Relaxed surfaces of RbAg2Se2 (I4/mmm)

Miller indices refer to the conventional cell with roughly a = 4.3 Å, c = 13.8 Å. A slab's termination, or an adsorbate's site, needn't be the most stable one. Unless it was free, the lattice is the bulk crystal's, which may come from another functional.

A (103) slab (6 Ag, 3 Rb and 6 Se atoms), relaxed in r2SCAN:
15
Lattice="4.363 0 0 -2.1815 9.5015 0 0 0 23.8076" pbc="T T F"
Se 0 9.308 8.387
Ag 2.182 2.442 8.5
Rb 2.182 6.505 8.79
Se 0 3.696 8.967
Ag 0 0.875 9.445
Ag 0 9.011 11.089
Se 0 6.358 11.604
Rb 2.182 3.491 11.904
Se 0 0.624 12.204
Ag 2.182 7.473 12.718
Ag 0 6.107 14.363
Se 0 3.286 14.841
Rb 2.182 0.477 15.018
Ag 2.182 4.541 15.308
Se 2.182 7.175 15.421

A (103) slab with CO2H added as an adsorbate (12 Ag, 1 C, 1 H, 2 O, 6 Rb and 12 Se atoms), relaxed in r2SCAN with the first 16 atoms held:
34
Lattice="8.7261 0 0 -2.1815 9.5015 0 0 0 23.8076" pbc="T T F"
Se 0 9.308 7.137
Se 4.363 9.308 7.137
Ag 2.182 2.442 7.25
Ag 6.545 2.442 7.25
Rb 2.182 6.505 7.54
Rb 6.545 6.505 7.54
Se 0 3.696 7.717
Se 4.363 3.696 7.717
Ag 0 0.875 8.195
Ag 4.363 0.875 8.195
Ag 0 9.011 9.839
Ag 4.363 9.011 9.839
Se 0 6.358 10.354
Se 4.363 6.358 10.354
Rb 2.182 3.491 10.654
Rb 6.545 3.491 10.654
Se -0.003 0.626 10.965
Se 4.364 0.643 10.956
Ag 6.589 7.465 11.439
Ag 2.131 7.506 11.5
Ag 4.38 6.714 13.005
Ag -0.006 6.182 13.058
Se 4.341 2.795 13.517
Se -0.001 3.421 13.546
Ag 2.692 4.65 13.943
Rb 2.05 0.367 13.987
Ag 6.029 4.605 13.955
Rb 6.701 0.489 14.178
Se 2.136 7.127 14.307
Se 6.594 7.066 14.35
C 0.064 3.014 15.44
O 0.083 1.867 15.831
H 0.056 4.874 15.806
O 0.083 4.033 16.294

A (103) slab (12 Ag, 6 Rb and 12 Se atoms), relaxed in r2SCAN with the first 16 atoms held:
30
Lattice="8.7261 0 0 -2.1815 9.5015 0 0 0 23.8076" pbc="T T F"
Se 0 9.308 7.137
Se 4.363 9.308 7.137
Ag 2.182 2.442 7.25
Ag 6.545 2.442 7.25
Rb 2.182 6.505 7.54
Rb 6.545 6.505 7.54
Se 0 3.696 7.717
Se 4.363 3.696 7.717
Ag 0 0.875 8.195
Ag 4.363 0.875 8.195
Ag 0 9.011 9.839
Ag 4.363 9.011 9.839
Se 0 6.358 10.354
Se 4.363 6.358 10.354
Rb 2.182 3.491 10.654
Rb 6.545 3.491 10.654
Se -0.001 0.619 10.957
Se 4.364 0.621 10.958
Ag 2.18 7.469 11.468
Ag 6.546 7.468 11.469
Ag -0.001 6.089 13.11
Ag 4.363 6.067 13.092
Se 0 3.236 13.56
Se 4.361 3.253 13.571
Rb 2.185 0.429 13.78
Rb 6.54 0.448 13.787
Ag 2.171 4.498 14.042
Ag 6.553 4.498 14.039
Se 2.19 7.13 14.17
Se 6.535 7.128 14.172

A (001) slab with CO2H added as an adsorbate (8 Ag, 1 C, 1 H, 2 O, 4 Rb and 8 Se atoms), relaxed in r2SCAN with the first 11 atoms held:
24
Lattice="6.1703 0 0 0 6.1703 0 0 0 29.6764" pbc="T T F"
Rb 0 0 7.109
Se 3.085 0 8.542
Se 0 3.085 8.542
Ag 1.554 1.554 10.133
Ag 4.617 1.554 10.133
Ag 1.554 4.617 10.133
Ag 4.617 4.617 10.133
Se 0 0 11.725
Se 3.085 3.085 11.725
Rb 3.085 0 13.588
Rb 0 3.085 13.588
Se 6.168 6.087 15.444
Se 3.077 3.142 15.538
Ag 1.648 1.314 16.826
Ag 4.563 1.366 16.84
Ag 1.566 4.526 17.238
Ag 4.599 4.581 17.184
Se 3.091 0.149 18.717
Se 6.164 3.467 19.109
H 1.042 5.959 19.729
C 5.909 4.789 20.546
O 0.427 5.92 20.501
Rb 3.074 2.942 20.59
O 5.167 4.555 21.474

A (001) slab with CO2H added as an adsorbate (8 Ag, 1 C, 1 H, 2 O, 4 Rb and 8 Se atoms), relaxed in r2SCAN with the first 11 atoms held:
24
Lattice="6.1703 0 0 0 6.1703 0 0 0 29.6764" pbc="T T F"
Rb 0 0 7.109
Se 3.085 0 8.542
Se 0 3.085 8.542
Ag 1.554 1.554 10.133
Ag 4.617 1.554 10.133
Ag 1.554 4.617 10.133
Ag 4.617 4.617 10.133
Se 0 0 11.725
Se 3.085 3.085 11.725
Rb 3.085 0 13.588
Rb 0 3.085 13.588
Se 6.127 0 15.457
Se 3.113 3.085 15.518
Ag 1.332 1.653 16.896
Ag 1.332 4.517 16.896
Ag 4.592 1.588 17.164
Ag 4.592 4.582 17.164
Se 0.079 3.085 18.777
Se 3.243 0 18.903
H 5.915 0 19.493
O 5.648 0 20.428
C 4.321 0 20.54
Rb 2.957 3.085 20.593
O 3.796 0 21.631

A (001) slab (8 Ag, 4 Rb and 8 Se atoms), relaxed in r2SCAN with the first 11 atoms held:
20
Lattice="6.1703 0 0 0 6.1703 0 0 0 29.6764" pbc="T T F"
Rb 0 0 7.109
Se 3.085 0 8.542
Se 0 3.085 8.542
Ag 1.554 1.554 10.133
Ag 4.617 1.554 10.133
Ag 1.554 4.617 10.133
Ag 4.617 4.617 10.133
Se 0 0 11.725
Se 3.085 3.085 11.725
Rb 3.085 0 13.588
Rb 0 3.085 13.588
Se -0.001 0.006 15.406
Se 3.085 3.092 15.437
Ag 1.533 1.532 17.008
Ag 4.638 1.533 17.01
Ag 1.526 4.645 17.012
Ag 4.643 4.646 17.012
Se 3.084 0.001 18.599
Se 0 3.085 18.598
Rb 3.085 3.088 20.028

A (001) slab with CO2H added as an adsorbate (8 Ag, 1 C, 1 H, 2 O, 4 Rb and 8 Se atoms), relaxed in r2SCAN with the first 11 atoms held:
24
Lattice="6.1703 0 0 0 6.1703 0 0 0 29.6764" pbc="T T F"
Rb 0 0 7.109
Se 3.085 0 8.542
Se 0 3.085 8.542
Ag 1.554 1.554 10.133
Ag 4.617 1.554 10.133
Ag 1.554 4.617 10.133
Ag 4.617 4.617 10.133
Se 0 0 11.725
Se 3.085 3.085 11.725
Rb 3.085 0 13.588
Rb 0 3.085 13.588
Se 3.078 3.106 15.433
Se 6.137 0.041 15.505
Ag 1.67 1.429 16.916
Ag 4.647 1.509 17.102
Ag 1.552 4.533 17.083
Ag 4.62 4.58 17.097
Se 3.03 6.153 18.636
Se 0.098 2.993 18.651
O 5.548 4.411 20.197
Rb 3.164 2.903 20.338
C 0.08 4.613 21.254
O 1.097 4.047 21.628
H 5.808 5.423 21.873

A (001) slab with CO2H added as an adsorbate (8 Ag, 1 C, 1 H, 2 O, 4 Rb and 8 Se atoms), relaxed in r2SCAN with the first 11 atoms held:
24
Lattice="6.1703 0 0 0 6.1703 0 0 0 29.6764" pbc="T T F"
Rb 0 0 7.109
Se 3.085 0 8.542
Se 0 3.085 8.542
Ag 1.554 1.554 10.133
Ag 4.617 1.554 10.133
Ag 1.554 4.617 10.133
Ag 4.617 4.617 10.133
Se 0 0 11.725
Se 3.085 3.085 11.725
Rb 3.085 0 13.588
Rb 0 3.085 13.588
Se 3.183 3.044 15.686
Se 0.118 0.158 15.753
Ag 1.006 4.169 16.84
Ag 4.411 5.051 17.022
Ag 4.921 1.939 17.264
Ag 1.937 1.383 17.402
Se 2.854 5.607 19.058
Se 1.579 3.632 19.313
O 5.224 1.838 19.504
H 5.974 6.132 19.517
C 5.58 0.792 20.142
Rb 4.86 3.892 21.311
O 5.524 0.645 21.372
